Relaxed structures from a DFT study of interstitial O near the interface of SiO2 on Si3N4

They can include metastable forms and reference structures, such as a clean host or a free molecule. Learned potentials proposed many of the starting structures, and made any amorphous part.

A periodic cell (H11N81O76Si97, charge -2), relaxed in r2SCAN:
265
Lattice="11.3 0 0 0 11.3 0 0.0291 0.0511 25.4063" pbc="T T T"
O 6.308 10.133 0.123
Si 6.873 8.613 0.242
N 1.792 6.459 0.33
Si 3.217 9.717 0.298
O 10.499 10.581 0.312
O 8.99 5.913 0.362
N 10.72 7.852 0.413
Si 9.632 2.248 0.679
O 4.996 5.916 0.776
N 4.189 8.354 0.807
O 11.088 2.942 0.903
N 1.673 9.257 0.853
Si 1.152 2.004 1.039
Si 6.129 4.795 1.079
N 3.781 11.139 1.057
N 8.309 3.102 1.278
Si 3.479 3.82 1.305
Si 5.512 10.908 1.265
Si 10.01 6.611 1.415
N 6.27 1.04 1.582
O 2.563 2.521 1.632
N 5.09 3.507 1.7
N 9.259 0.863 1.81
N 6.634 7.955 1.822
Si 10.619 11.121 1.881
N 11.202 5.493 1.987
Si 1.524 6.12 1.957
Si 7.774 1.597 2.06
N 0.671 0.875 2.195
N 2.712 4.946 2.312
N 7.114 5.277 2.421
Si 5.036 8.408 2.375
Si 1.308 9.177 2.562
Si 5.514 2.149 2.705
Si 8.044 3.889 2.804
N 10.984 9.756 2.836
N 5.209 10.052 2.776
N 9.157 7.106 2.896
Si 3.755 11.018 2.863
Si 7.401 6.919 2.963
H 10.268 9.049 2.966
N 1.48 7.528 3.063
N 7.07 2.542 3.387
Si 10.982 4.602 3.454
H 3.619 6.892 3.475
N 2.384 10.177 3.471
N 4.304 1.258 3.592
N 0.882 3.408 3.713
N 9.495 3.831 3.732
N 4.417 7.473 3.681
Si 0.71 1.677 3.829
Si 2.389 4.224 3.836
H 9.724 1.831 4.142
N 10.478 1.24 4.454
Si 9.666 6.707 4.546
N 11.169 5.977 4.626
N 6.833 7.371 4.577
N 2.426 5.646 4.715
Si 1.355 6.898 4.732
N 1.972 1.12 4.866
N 3.45 3.504 4.952
Si 3.535 1.844 5.097
N 8.44 5.545 5.097
Si 1.911 10.691 5.086
H 7.418 2.446 5.18
Si 5.248 7.19 5.168
Si 9.029 4.01 5.471
N 0.369 10.384 5.692
Si 10.332 0.285 5.821
N 8.066 2.691 5.934
Si 7.793 6.833 5.934
N 9.285 7.757 5.855
H 5.61 10.71 5.947
Si 3.312 4.95 5.958
N 4.863 5.652 6.013
N 1.866 7.657 6.214
N 3.103 10.098 6.172
N 8.959 10.656 6.272
H 10.841 4.993 6.427
N 5.084 8.27 6.54
N 4.209 1.485 6.622
N 10.154 4.295 6.68
Si 3.37 8.495 6.802
Si 4.44 11.069 6.752
Si 9.336 9.067 6.913
N 10.814 0.83 7.333
N 2.287 5.081 7.36
Si 5.784 5.22 7.433
N 6.995 6.519 7.393
Si 0.426 10.636 7.421
Si 7.427 2.443 7.516
N 6.028 3.5 7.583
Si 1.849 6.714 7.741
N 7.707 9.122 7.714
Si 7.97 10.866 7.719
N 6.778 0.808 7.81
Si 6.334 8.112 7.863
N 10.799 9.271 7.948
Si 4.638 2.492 8.124
N 1.68 0.179 8.273
N 0.551 3.124 8.309
Si 10.231 3.749 8.274
N 3.205 7.6 8.297
N 4.398 10.629 8.411
Si 0.538 1.458 8.546
N 8.878 2.687 8.48
Si 1.957 3.979 8.666
N 3.181 2.903 8.889
N 4.904 5.473 8.861
N 0.559 6.898 8.885
Si 5.627 0.323 9.18
N 8.809 11.141 9.178
Si 0.295 8.556 9.278
Si 2.836 10.721 9.305
Si 4.319 6.953 9.461
N 5.637 8.087 9.476
Si 9.316 1.444 9.587
N 5.128 1.83 9.65
H 5.205 4.849 9.605
N 10.215 4.824 9.614
N 1.797 9.402 9.809
N 10.938 1.213 9.989
N 1.768 4.89 10.124
H 9.38 4.817 10.18
Si 0.266 5.709 10.188
N 6.422 10.61 10.285
O 3.382 0.291 10.54
Si 3.374 2.089 10.537
Si 7.986 11.165 10.668
Si 5.855 9.11 10.848
N 10.938 8.713 10.854
N 8.317 1.572 10.967
H 8.815 7.103 11.011
N 3.882 6.492 11.054
N 1.832 2.088 11.24
Si 2.969 4.972 11.347
Si 1.198 9.303 11.422
Si 0.525 1.159 11.451
N 3.902 3.56 11.641
Si 10.003 7.582 11.732
N 11.172 6.273 11.809
N 4.475 9.148 11.932
O 7.029 8.733 11.951
N 0.929 10.789 12.185
N 8.651 10.774 12.235
Si 3.752 7.631 12.322
N 2.035 8.064 12.412
Si 8.959 1.203 12.493
N 10.589 1.69 12.654
O 2.233 5.436 12.756
Si 1.158 6.64 12.898
O 5.743 4.736 13.014
Si 7.397 9.956 13.002
N 6.047 11.075 13.053
Si 4.569 3.584 13.213
N 9.64 8.204 13.298
Si 4.568 10.253 13.299
H 10.184 9.048 13.463
O 3.231 11.121 13.552
O 7.955 1.664 13.704
O 5.338 2.251 13.679
Si 1.634 10.834 13.718
N 4.661 7.043 13.786
O 7.494 6.78 13.944
Si 6.439 1.155 13.986
Si 6.044 5.991 13.959
Si 0.041 1.994 14.118
O 1.091 3.212 14.235
O 0.806 6.911 14.484
Si 8.453 7.989 14.509
O 0.883 0.675 14.565
O 3.582 3.815 14.578
O 1.376 9.523 14.646
N 7.573 9.466 14.658
N 4.838 9.561 14.903
O 10.219 2.261 15.246
Si 4.483 7.943 15.244
Si 2.236 3.359 15.372
O 6.218 5.226 15.398
Si 1.466 8.101 15.386
O 6.359 0.536 15.507
Si 6.274 10.195 15.625
O 2.986 7.722 15.788
O 9.166 7.814 15.958
O 2.425 1.925 16.201
O 5.548 7.445 16.403
O 1.55 4.407 16.489
Si 10.257 2.022 16.82
O 10.468 5.781 16.833
Si 6.315 6.053 16.766
O 0.778 8.282 16.848
O 8.77 1.56 17.196
Si 9.315 6.839 17.229
Si 1.708 0.927 17.307
O 0.098 0.97 17.25
O 6.185 9.967 17.254
Si 0.219 4.689 17.404
O 7.81 6.222 17.386
O 1.992 10.599 17.448
O 10.623 3.367 17.618
O 5.496 5.188 17.824
Si 1.222 9.283 18.051
O 4.722 2.806 18.357
Si 7.989 1.802 18.569
O 7.306 3.274 18.626
Si 5.853 10.781 18.612
O 6.846 0.721 18.745
O 2.283 1.594 18.683
O 9.716 7.546 18.654
O 11.121 9.757 18.736
O 4.396 0.173 18.758
Si 5.824 3.928 18.754
O 0.586 5.174 18.897
Si 3.841 1.661 19.095
O 2.087 8.406 19.159
Si 10.014 8.883 19.533
O 9.068 1.502 19.732
O 8.587 9.603 19.781
O 6.049 9.848 19.938
O 5.731 4.592 20.223
O 3.832 6.567 20.192
Si 2.5 7.485 20.448
Si 0.727 5.001 20.489
O 3.917 2.137 20.642
O 1.816 3.82 20.701
O 1.32 6.458 20.943
Si 7.386 9.848 20.856
O 10.637 8.768 21.043
Si 4.821 5.616 21.082
Si 8.973 0.998 21.262
O 10.643 4.566 21.285
Si 3.112 3.253 21.484
O 7.675 11.325 21.517
O 10.25 0.081 21.636
O 2.882 8.474 21.689
O 8.945 2.421 22.046
O 3.949 4.562 21.965
O 5.777 6.545 21.973
O 7.283 8.704 22.004
Si 10.852 9.968 22.141
O 1.128 10.276 22.383
Si 10.039 3.561 22.453
O 2.648 2.451 22.784
Si 6.809 7.4 22.87
O 11.28 2.675 22.967
Si 2.194 9.197 22.952
O 8.087 6.473 23.262
O 10.133 9.449 23.488
Si 1.399 2.924 23.663
O 9.345 4.335 23.699
O 1.441 4.606 23.733
O 1.278 8.129 23.768
O 3.672 6.542 23.99
O 3.236 9.804 24.047
Si 8.329 5.363 24.437
N 6.111 7.778 24.385
Si 2.535 5.495 24.564
H 9.528 1.815 24.713
O 1.492 1.855 24.878
O 6.916 4.76 25.004
Si 4.7 7.16 25.126
Si 9.963 9.258 25.082
O 3.358 4.228 25.157
O 8.442 8.872 25.331
Si 1.074 7.977 25.365

A periodic cell (H11N81O76Si97, charge -1, net moment 1 μB), relaxed in r2SCAN:
265
Lattice="11.3 0 0 0 11.3 0 0.0291 0.0511 25.4063" pbc="T T T"
O 6.312 10.136 0.119
Si 6.876 8.614 0.235
N 1.798 6.463 0.325
Si 3.221 9.724 0.291
O 10.504 10.582 0.31
O 8.996 5.91 0.363
N 10.725 7.856 0.413
Si 9.639 2.251 0.676
O 4.996 5.921 0.779
N 4.192 8.36 0.802
O 11.095 2.945 0.91
N 1.678 9.262 0.851
Si 1.159 2.007 1.04
Si 6.13 4.8 1.078
N 3.786 11.144 1.057
N 8.314 3.102 1.276
Si 3.484 3.823 1.303
Si 5.519 10.912 1.26
Si 10.016 6.614 1.408
N 6.276 1.042 1.585
O 2.568 2.527 1.641
N 5.094 3.511 1.703
N 9.268 0.867 1.813
N 6.637 7.959 1.82
Si 10.625 11.122 1.875
N 11.209 5.499 1.986
Si 1.532 6.125 1.95
Si 7.781 1.598 2.058
N 0.678 0.877 2.198
N 2.72 4.952 2.312
N 7.117 5.281 2.422
Si 5.039 8.413 2.367
Si 1.313 9.182 2.556
Si 5.523 2.153 2.703
Si 8.047 3.892 2.796
N 10.989 9.761 2.839
N 5.215 10.056 2.775
N 9.162 7.108 2.894
Si 3.762 11.021 2.857
Si 7.406 6.923 2.954
H 10.276 9.049 2.95
N 1.486 7.534 3.06
N 7.079 2.544 3.39
Si 10.989 4.606 3.447
H 3.631 6.891 3.472
N 2.391 10.181 3.472
N 4.311 1.261 3.596
N 0.889 3.414 3.719
N 9.501 3.836 3.727
N 4.42 7.483 3.681
Si 0.717 1.683 3.823
Si 2.395 4.231 3.831
H 9.727 1.827 4.118
N 10.484 1.253 4.454
Si 9.671 6.71 4.538
N 11.175 5.983 4.627
N 6.842 7.375 4.577
N 2.431 5.654 4.713
Si 1.359 6.905 4.721
N 1.976 1.127 4.874
N 3.455 3.512 4.957
Si 3.54 1.851 5.088
N 8.449 5.545 5.103
Si 1.92 10.698 5.078
H 7.426 2.448 5.183
Si 5.258 7.201 5.16
Si 9.04 4.009 5.457
N 0.373 10.389 5.683
Si 10.331 0.285 5.804
N 8.076 2.694 5.938
Si 3.319 4.962 5.948
Si 7.8 6.833 5.93
N 9.289 7.76 5.854
N 4.87 5.662 6.014
H 5.628 10.716 5.991
N 1.873 7.668 6.209
N 3.109 10.108 6.18
N 8.963 10.659 6.276
H 10.857 4.987 6.398
N 5.093 8.278 6.544
N 4.217 1.495 6.627
N 10.175 4.287 6.662
Si 3.378 8.498 6.793
Si 4.439 11.077 6.765
Si 9.338 9.066 6.909
N 10.804 0.828 7.327
N 2.294 5.101 7.356
Si 5.794 5.234 7.427
N 7.006 6.528 7.396
Si 0.428 10.632 7.402
Si 7.449 2.456 7.519
N 6.042 3.51 7.594
Si 1.851 6.735 7.733
N 7.72 9.133 7.736
Si 7.998 10.873 7.733
N 6.805 0.822 7.836
Si 6.344 8.119 7.863
N 10.803 9.28 7.949
Si 4.65 2.502 8.098
N 1.69 0.187 8.238
N 0.564 3.13 8.305
Si 10.244 3.764 8.258
N 3.207 7.615 8.3
N 4.401 10.66 8.439
Si 0.548 1.462 8.488
N 8.904 2.692 8.488
Si 1.96 4.006 8.648
N 3.186 2.924 8.88
N 4.909 5.48 8.857
N 0.568 6.921 8.89
Si 5.661 0.339 9.173
N 8.849 11.158 9.194
Si 0.298 8.576 9.281
Si 2.83 10.744 9.288
Si 4.321 6.961 9.456
N 5.638 8.098 9.478
Si 9.358 1.461 9.599
N 5.116 1.836 9.646
N 10.23 4.829 9.602
H 5.258 4.886 9.602
N 1.802 9.433 9.812
N 11.015 1.213 9.992
N 1.769 4.902 10.114
H 9.367 4.88 10.123
Si 0.268 5.729 10.18
N 6.441 10.63 10.288
O 3.266 0.378 10.534
Si 3.422 2.112 10.47
Si 8.009 11.176 10.678
Si 5.86 9.124 10.844
N 10.95 8.742 10.865
N 8.36 1.585 10.978
H 8.827 7.133 10.981
N 3.888 6.478 11.053
N 1.748 2.223 11.179
Si 2.948 4.98 11.349
Si 1.214 9.311 11.422
Si 0.49 1.12 11.51
N 3.799 3.487 11.695
Si 10.005 7.6 11.727
N 11.173 6.289 11.798
O 7.031 8.743 11.945
N 4.47 9.163 11.922
N 0.965 10.813 12.197
Si 3.759 7.635 12.316
N 8.649 10.783 12.252
N 2.041 8.068 12.403
Si 8.95 1.205 12.518
N 10.591 1.679 12.689
O 2.222 5.434 12.756
Si 1.153 6.648 12.896
O 5.674 4.726 12.985
Si 7.394 9.952 13.013
N 6.045 11.076 13.058
Si 4.537 3.56 13.26
N 9.624 8.199 13.295
Si 4.569 10.251 13.31
H 10.182 9.025 13.497
O 3.231 11.136 13.559
O 7.947 1.672 13.721
O 5.329 2.239 13.705
N 4.655 7.044 13.769
Si 1.643 10.82 13.757
Si 6.026 5.977 13.934
O 7.477 6.762 13.899
Si 6.435 1.144 14.01
Si 0.029 1.974 14.169
O 1.127 3.152 14.209
O 0.798 6.908 14.477
Si 8.432 7.962 14.501
O 0.852 0.638 14.593
O 3.567 3.805 14.611
O 1.39 9.495 14.644
N 7.556 9.444 14.66
N 4.825 9.551 14.904
Si 4.479 7.928 15.24
O 10.225 2.289 15.285
Si 2.22 3.331 15.402
O 6.213 5.205 15.363
Si 1.466 8.076 15.402
O 6.358 0.514 15.521
Si 6.263 10.173 15.643
O 2.986 7.69 15.785
O 9.142 7.772 15.944
O 2.409 1.896 16.215
O 5.555 7.422 16.376
O 1.507 4.373 16.486
Si 6.304 6.019 16.745
O 10.451 5.758 16.839
Si 10.241 2.017 16.863
O 0.773 8.263 16.852
O 8.751 1.544 17.196
Si 9.293 6.813 17.231
Si 1.693 0.906 17.336
O 0.084 0.96 17.265
O 6.159 9.94 17.264
Si 0.196 4.674 17.432
O 7.793 6.183 17.376
O 1.975 10.581 17.451
O 10.602 3.354 17.671
O 5.464 5.151 17.781
Si 1.209 9.264 18.064
O 4.696 2.786 18.353
Si 7.963 1.787 18.57
O 7.279 3.257 18.607
O 9.688 7.535 18.647
Si 5.832 10.76 18.625
O 6.824 0.702 18.736
O 2.267 1.576 18.705
Si 5.799 3.912 18.74
O 11.101 9.738 18.729
O 4.375 0.153 18.764
O 0.59 5.177 18.907
Si 3.829 1.643 19.11
O 2.077 8.394 19.164
Si 9.992 8.87 19.532
O 9.045 1.496 19.729
O 8.57 9.596 19.774
O 6.034 9.835 19.951
O 5.721 4.597 20.197
O 3.83 6.564 20.192
Si 0.731 4.996 20.502
Si 2.5 7.479 20.457
O 3.92 2.126 20.65
O 1.824 3.817 20.702
Si 7.378 9.841 20.862
O 1.321 6.454 20.957
O 10.621 8.757 21.039
Si 4.823 5.613 21.078
Si 8.965 0.992 21.261
O 10.647 4.558 21.289
Si 3.119 3.249 21.489
O 7.666 11.32 21.517
O 10.243 0.072 21.621
O 2.888 8.475 21.689
O 8.947 2.414 22.045
O 3.961 4.555 21.965
O 5.786 6.536 21.967
O 7.288 8.699 22.008
Si 10.847 9.962 22.132
O 1.124 10.271 22.367
Si 10.04 3.553 22.457
O 2.652 2.449 22.789
Si 6.813 7.392 22.869
Si 2.195 9.204 22.946
O 11.282 2.668 22.971
O 8.092 6.469 23.263
O 10.134 9.45 23.485
Si 1.401 2.921 23.664
O 9.346 4.327 23.704
O 1.444 4.605 23.732
O 1.281 8.135 23.766
O 3.676 6.541 23.986
O 3.233 9.815 24.042
Si 8.333 5.359 24.436
N 6.114 7.776 24.383
Si 2.539 5.495 24.559
H 9.539 1.813 24.713
O 1.498 1.855 24.883
O 6.918 4.762 25.008
Si 4.702 7.162 25.122
Si 9.966 9.259 25.078
O 3.361 4.229 25.157
O 8.447 8.871 25.334
Si 1.079 7.982 25.361

A periodic cell (H11N81O76Si97), relaxed in r2SCAN:
265
Lattice="11.3 0 0 0 11.3 0 0.0291 0.0511 25.4063" pbc="T T T"
O 6.309 10.159 0.115
Si 6.87 8.636 0.226
N 1.8 6.49 0.331
Si 3.215 9.748 0.287
O 10.498 10.602 0.316
O 9.006 5.908 0.355
N 10.721 7.881 0.415
Si 9.638 2.273 0.68
O 4.991 5.942 0.78
N 4.187 8.384 0.798
O 11.089 2.971 0.929
N 1.674 9.287 0.859
Si 1.156 2.035 1.047
Si 6.125 4.821 1.071
N 3.781 11.169 1.056
N 8.307 3.117 1.277
Si 3.48 3.852 1.314
Si 5.516 10.934 1.256
Si 10.014 6.63 1.394
N 6.274 1.061 1.594
O 2.559 2.559 1.657
N 5.09 3.534 1.709
N 9.271 0.89 1.827
N 6.63 7.984 1.815
Si 10.624 11.142 1.876
N 11.215 5.527 1.984
Si 1.535 6.156 1.954
Si 7.78 1.615 2.063
N 0.68 0.901 2.206
N 2.725 4.987 2.331
N 7.113 5.301 2.417
Si 5.033 8.436 2.36
Si 1.31 9.21 2.561
Si 5.524 2.179 2.703
Si 8.044 3.914 2.79
N 5.209 10.079 2.775
Si 3.759 11.044 2.85
Si 7.397 6.943 2.939
N 9.154 7.123 2.881
H 10.277 9.068 2.936
N 10.987 9.788 2.85
N 1.484 7.564 3.071
N 7.079 2.566 3.4
Si 10.993 4.629 3.433
H 3.617 6.922 3.462
N 2.393 10.207 3.485
N 4.302 1.291 3.598
N 0.892 3.443 3.73
N 9.508 3.858 3.715
N 4.413 7.502 3.677
Si 0.72 1.712 3.818
Si 2.39 4.271 3.846
H 9.72 1.814 4.089
N 10.492 1.284 4.46
Si 9.66 6.722 4.515
N 11.169 6.008 4.625
N 6.833 7.388 4.571
N 2.425 5.693 4.736
Si 1.346 6.941 4.727
N 1.968 1.154 4.892
N 3.436 3.545 4.988
Si 3.527 1.885 5.072
N 8.441 5.556 5.094
Si 1.934 10.723 5.086
H 7.434 2.486 5.192
Si 5.25 7.213 5.151
Si 9.06 4.037 5.437
N 0.386 10.387 5.684
Si 10.344 0.285 5.775
N 9.276 7.765 5.832
H 5.69 10.802 5.78
N 8.092 2.738 5.94
Si 7.787 6.841 5.917
Si 3.314 5.004 5.965
N 4.878 5.667 6.025
N 1.854 7.716 6.227
N 3.145 10.15 6.193
N 8.979 10.658 6.246
H 10.876 5.016 6.37
N 5.076 8.288 6.535
N 4.239 1.505 6.608
N 10.194 4.318 6.648
Si 4.531 11.091 6.63
Si 3.368 8.534 6.804
Si 9.314 9.058 6.877
N 10.777 0.82 7.319
N 2.284 5.175 7.375
Si 5.801 5.266 7.442
N 7.004 6.566 7.396
Si 0.395 10.604 7.395
Si 7.516 2.517 7.526
N 6.07 3.519 7.668
N 7.727 9.171 7.732
Si 8.083 10.894 7.729
N 6.931 0.888 7.847
Si 1.83 6.801 7.759
Si 6.331 8.175 7.862
N 10.757 9.257 7.947
Si 4.663 2.486 8.039
N 1.672 0.186 8.186
Si 10.279 3.795 8.236
N 4.88 10.602 8.246
N 0.605 3.141 8.256
N 3.175 7.691 8.336
Si 0.549 1.48 8.427
N 8.957 2.717 8.507
Si 1.973 4.053 8.622
N 3.27 3.054 8.859
N 4.898 5.528 8.854
N 0.573 6.922 8.96
Si 5.88 0.345 9.144
O 3.902 10.249 9.245
N 8.923 11.161 9.208
Si 0.138 8.551 9.336
Si 4.314 7.011 9.454
N 5.658 8.109 9.493
Si 9.408 1.476 9.612
N 4.997 1.669 9.6
N 10.223 4.843 9.593
H 5.265 4.962 9.611
Si 2.418 10.896 9.577
N 1.506 9.512 9.938
N 11.088 1.289 9.992
H 9.409 4.72 10.177
N 1.718 4.8 10.165
Si 0.251 5.704 10.223
N 6.52 10.643 10.337
Si 3.543 2.228 10.392
N 2.346 0.972 10.738
Si 8.105 11.136 10.706
N 10.766 8.584 10.925
Si 5.857 9.141 10.857
N 8.436 1.558 11.004
N 3.854 6.485 11.042
H 8.709 6.862 11.178
Si 2.943 4.992 11.342
Si 0.598 0.859 11.422
Si 1.026 9.152 11.529
N 3.694 3.433 11.679
Si 9.901 7.413 11.832
N 11.153 6.17 11.874
N 4.457 9.156 11.943
O 7.031 8.734 11.955
Si 3.729 7.63 12.326
N 0.858 10.641 12.315
N 8.71 10.742 12.284
N 1.98 7.973 12.408
Si 9.056 1.163 12.531
N 10.753 1.601 12.631
O 2.245 5.368 12.778
O 5.58 4.731 12.937
Si 1.144 6.548 12.956
Si 7.416 9.929 13.028
N 6.064 11.053 13.063
Si 4.514 3.515 13.25
Si 4.582 10.23 13.334
N 9.59 8.086 13.375
H 10.17 8.902 13.548
O 3.214 11.093 13.533
O 5.397 2.23 13.612
O 8.02 1.629 13.714
N 4.61 7.037 13.775
Si 1.653 10.714 13.823
Si 5.965 5.949 13.936
O 7.412 6.739 13.937
Si 6.486 1.129 13.991
Si 0.102 1.88 14.164
O 1.2 3.055 14.183
O 0.841 6.813 14.541
O 3.591 3.726 14.616
Si 8.376 7.923 14.565
O 0.882 0.543 14.655
O 1.47 9.383 14.692
N 7.548 9.432 14.677
N 4.82 9.54 14.924
O 10.261 2.216 15.235
O 6.148 5.136 15.342
Si 4.491 7.91 15.265
Si 2.24 3.272 15.422
O 6.366 0.52 15.506
Si 1.506 7.978 15.477
Si 6.261 10.176 15.657
O 3.029 7.618 15.872
O 9.074 7.76 16.013
O 2.413 1.854 16.249
O 5.619 7.392 16.341
O 1.505 4.341 16.455
Si 6.301 5.954 16.727
Si 10.232 1.99 16.83
O 10.467 5.759 16.834
O 0.782 8.2 16.896
O 8.733 1.546 17.156
O 0.067 0.942 17.277
Si 9.273 6.76 17.263
O 6.141 9.938 17.268
Si 1.675 0.874 17.373
Si 0.198 4.654 17.414
O 7.796 6.065 17.353
O 1.95 10.55 17.471
O 10.584 3.345 17.607
O 5.428 5.133 17.771
Si 1.197 9.231 18.095
O 4.661 2.779 18.365
Si 7.952 1.784 18.541
O 7.253 3.246 18.576
Si 5.817 10.759 18.633
O 6.816 0.695 18.715
O 2.241 1.55 18.738
Si 5.775 3.898 18.738
O 9.65 7.475 18.685
O 11.073 9.686 18.728
O 4.359 0.146 18.766
O 0.603 5.128 18.893
Si 3.809 1.631 19.131
O 2.082 8.389 19.19
Si 9.964 8.828 19.546
O 9.038 1.499 19.696
O 8.549 9.571 19.764
O 6.019 9.836 19.956
O 5.723 4.592 20.191
O 3.833 6.553 20.201
Si 0.737 4.977 20.496
Si 2.505 7.464 20.475
O 3.919 2.108 20.671
O 1.835 3.807 20.712
O 1.316 6.439 20.945
Si 7.369 9.841 20.859
Si 4.831 5.604 21.084
O 10.597 8.738 21.051
Si 8.966 0.992 21.23
O 10.647 4.548 21.275
Si 3.127 3.242 21.505
O 7.668 11.324 21.494
O 10.244 0.068 21.582
O 2.892 8.457 21.708
O 8.953 2.408 22.022
O 3.975 4.546 21.975
O 5.794 6.53 21.97
O 7.28 8.708 22.012
Si 10.84 9.964 22.118
O 1.121 10.267 22.339
Si 10.036 3.55 22.445
O 2.654 2.457 22.811
Si 6.811 7.399 22.868
Si 2.19 9.212 22.943
O 11.278 2.676 22.976
O 8.096 6.487 23.267
O 10.132 9.483 23.485
Si 1.395 2.937 23.669
O 9.331 4.325 23.688
O 1.437 4.62 23.738
O 1.272 8.156 23.772
O 3.67 6.557 23.985
O 3.22 9.837 24.041
Si 8.333 5.365 24.427
N 6.108 7.791 24.381
Si 2.531 5.514 24.561
H 9.548 1.825 24.72
O 1.489 1.876 24.894
O 6.915 4.778 25.006
Si 4.695 7.181 25.118
Si 9.96 9.282 25.074
O 3.35 4.252 25.17
O 8.443 8.888 25.333
Si 1.075 8.006 25.366
